Relaxed crystal structures

GaO(CO2)F (P63mc), relaxed in r2SCAN+rVV10:
{"group": "P6_3mc", "cell": {"a": 3.027, "c": 19.465}, "sites": [["Ga", "2b", "1/3", "2/3", 0], ["C", "2b", "1/3", "2/3", 0.2472], ["O", "2b", "1/3", "2/3", 0.1875], ["O", "2b", "1/3", "2/3", 0.3069], ["O", "2b", "1/3", "2/3", 0.4645], ["F", "2a", 0, 0, 0.0618]]}

GaO(CO2)F (P63/m), relaxed in r2SCAN+rVV10:
{"group": "P6_3/m", "cell": {"a": 4.788, "c": 7.643}, "sites": [["Ga", "2a", 0, 0, 0.25], ["F", "2b", 0, 0, 0], ["C", "2c", "1/3", "2/3", 0.25], ["O", "6h", 0.3617, 0.4148, 0.25]]}

GaO(CO2)F (P21/c), relaxed in r2SCAN+rVV10:
{"group": "P2_1/c", "cell": {"a": 4.802, "b": 7.188, "c": 9.347, "beta": 120.75}, "sites": [["Ga", "4e", -0.0061, 0.2199, 0.249], ["C", "4e", 0.3199, 0.187, 0.0808], ["O", "4e", 0.0387, 0.195, 0.9491], ["O", "4e", 0.3465, 0.1631, 0.2228], ["O", "4e", 0.4286, 0.7019, 0.4325], ["F", "4e", 0.0092, 0.0291, 0.6812]]}

GaO(CO2)F (C2221), relaxed in r2SCAN+rVV10:
{"group": "C222_1", "cell": {"a": 5.378, "b": 8.882, "c": 4.768}, "sites": [["Ga", "4a", 0.2601, 0, 0], ["C", "4b", 0, 0.251, 0.25], ["O", "4b", 0, 0.0985, 0.25], ["O", "8c", 0.2058, 0.3155, 0.2923], ["F", "4b", 0, 0.5792, 0.25]]}

GaO(CO2)F (Pnma), relaxed in r2SCAN+rVV10:
{"group": "Pnma", "cell": {"a": 8.624, "b": 5.96, "c": 5.1}, "sites": [["Ga", "4a", 0, 0, 0], ["C", "4c", 0.2559, 0.25, 0.2632], ["O", "4c", 0.1114, 0.25, 0.18], ["O", "8d", 0.318, 0.0604, 0.2989], ["F", "4c", -0.0472, 0.25, -0.2269]]}

GaO(CO2)F (Pnnm), relaxed in r2SCAN+rVV10:
{"group": "Pnnm", "cell": {"a": 8.387, "b": 5.306, "c": 5.932}, "sites": [["Ga", "4e", 0, 0, 0.2631], ["C", "4g", 0.2481, 0.2604, 0], ["O", "4g", 0.0986, 0.1683, 0], ["O", "8h", 0.3083, 0.2986, 0.1915], ["F", "4g", 0.0821, 0.2104, 0.5]]}

GaO(CO2)F (P21/m), relaxed in r2SCAN+rVV10:
{"group": "P2_1/m", "cell": {"a": 4.444, "b": 5.965, "c": 4.732, "beta": 92.47}, "sites": [["Ga", "2a", 0, 0, 0], ["C", "2e", 0.5339, 0.25, 0.2198], ["O", "2e", 0.2378, 0.25, 0.198], ["O", "4f", 0.6663, 0.0615, 0.2299], ["F", "2e", -0.1116, 0.25, -0.2354]]}

GaO(CO2)F (I4/m), relaxed in r2SCAN+rVV10:
{"group": "I4/m", "cell": {"a": 10.143, "c": 5.991}, "sites": [["Ga", "8f", 0.25, 0.25, 0.25], ["C", "8h", -0.01, 0.2679, 0], ["O", "8h", 0.1195, 0.2625, 0], ["O", "16i", -0.0652, 0.2699, 0.1892], ["F", "8h", 0.3592, 0.292, 0]]}

GaO(CO2)F (P-1), relaxed in r2SCAN+rVV10:
{"group": "P-1", "cell": {"a": 5.832, "b": 4.866, "c": 5.23, "alpha": 66.53, "beta": 105.17, "gamma": 81.6}, "sites": [["Ga", "2i", 0.1428, -0.1179, -0.1733], ["C", "2i", 0.3571, 0.212, 0.1534], ["O", "2i", 0.1638, 0.1148, 0.0676], ["O", "2i", 0.5682, 0.0217, 0.2508], ["O", "2i", 0.3253, 0.478, 0.1443], ["F", "2i", 0.0502, -0.2639, -0.462]]}

GaO(CO2)F (P21/c), relaxed in r2SCAN+rVV10:
{"group": "P2_1/c", "cell": {"a": 6.705, "b": 4.918, "c": 9.444, "beta": 129.58}, "sites": [["Ga", "4e", 0.1521, -0.0118, 0.2146], ["C", "4e", -0.3772, 0.2353, -0.057], ["O", "4e", -0.1593, 0.1649, -0.0231], ["O", "4e", -0.3804, 0.2629, 0.0744], ["O", "4e", -0.5753, 0.2694, -0.2234], ["F", "4e", 0.0934, 0.2074, 0.3503]]}

GaO(CO2)F (P21/c), relaxed in r2SCAN+rVV10:
{"group": "P2_1/c", "cell": {"a": 5.258, "b": 4.947, "c": 9.343, "beta": 94}, "sites": [["Ga", "4e", -0.1498, 0.0136, 0.1387], ["C", "4e", 0.3714, 0.2444, 0.1227], ["O", "4e", 0.153, 0.1872, 0.0481], ["O", "4e", 0.3743, 0.3053, 0.2533], ["O", "4e", 0.5748, 0.2312, 0.057], ["F", "4e", -0.1004, 0.2526, 0.2962]]}

GaO(CO2)F (P21), relaxed in r2SCAN+rVV10:
{"group": "P2_1", "cell": {"a": 5.195, "b": 4.768, "c": 4.592, "beta": 89.42}, "sites": [["Ga", "2a", -0.1356, 0, 0.2652], ["C", "2a", 0.3709, 0.2327, 0.2364], ["O", "2a", 0.1502, 0.2366, 0.0849], ["O", "2a", 0.3664, 0.271, 0.5057], ["O", "2a", 0.5772, 0.1835, 0.0957], ["F", "2a", -0.1224, 0.2584, 0.5917]]}

GaO(CO2)F (Pna21), relaxed in r2SCAN+rVV10:
{"group": "Pna2_1", "cell": {"a": 7.473, "b": 8.228, "c": 4.778}, "sites": [["Ga", "4a", 0.2411, 0.2477, 0.745], ["C", "4a", 0.2157, 0.0807, 0.246], ["O", "4a", 0.2143, -0.0467, 0.0927], ["O", "4a", 0.2257, 0.2215, 0.1333], ["O", "4a", 0.2056, 0.0676, 0.5125], ["F", "4a", -0.0089, 0.3018, 0.7429]]}

GaO(CO2)F (P21/c), relaxed in r2SCAN:
{"group": "P2_1/c", "cell": {"a": 4.823, "b": 7.312, "c": 9.48, "beta": 120.72}, "sites": [["Ga", "4e", -0.0078, 0.2232, 0.2485], ["C", "4e", 0.318, 0.195, 0.0799], ["O", "4e", 0.04, 0.2027, 0.949], ["O", "4e", 0.3407, 0.1726, 0.2191], ["O", "4e", 0.4287, 0.7083, 0.4309], ["F", "4e", 0.0101, 0.026, 0.6904]]}

GaO(CO2)F (P21/c), relaxed in r2SCAN+rVV10:
{"group": "P2_1/c", "cell": {"a": 7, "b": 4.849, "c": 9.255, "beta": 131.91}, "sites": [["Ga", "4e", 0.1506, 0.0042, -0.0547], ["C", "4e", -0.3751, 0.2412, -0.3144], ["O", "4e", -0.1565, 0.246, -0.2809], ["O", "4e", -0.3764, 0.2123, -0.1813], ["O", "4e", -0.5824, 0.2717, -0.4915], ["F", "4e", 0.1088, 0.218, 0.103]]}

GaO(CO2)F (P2/c), relaxed in r2SCAN+rVV10:
{"group": "P2/c", "cell": {"a": 4.694, "b": 4.491, "c": 7.158, "beta": 129.47}, "sites": [["Ga", "2a", 0, 0, 0], ["C", "2e", 0, 0.4804, 0.25], ["O", "2e", 0, 0.7726, 0.25], ["O", "4g", 0.1777, 0.3463, 0.4515], ["F", "2f", 0.5, 0.1119, 0.25]]}
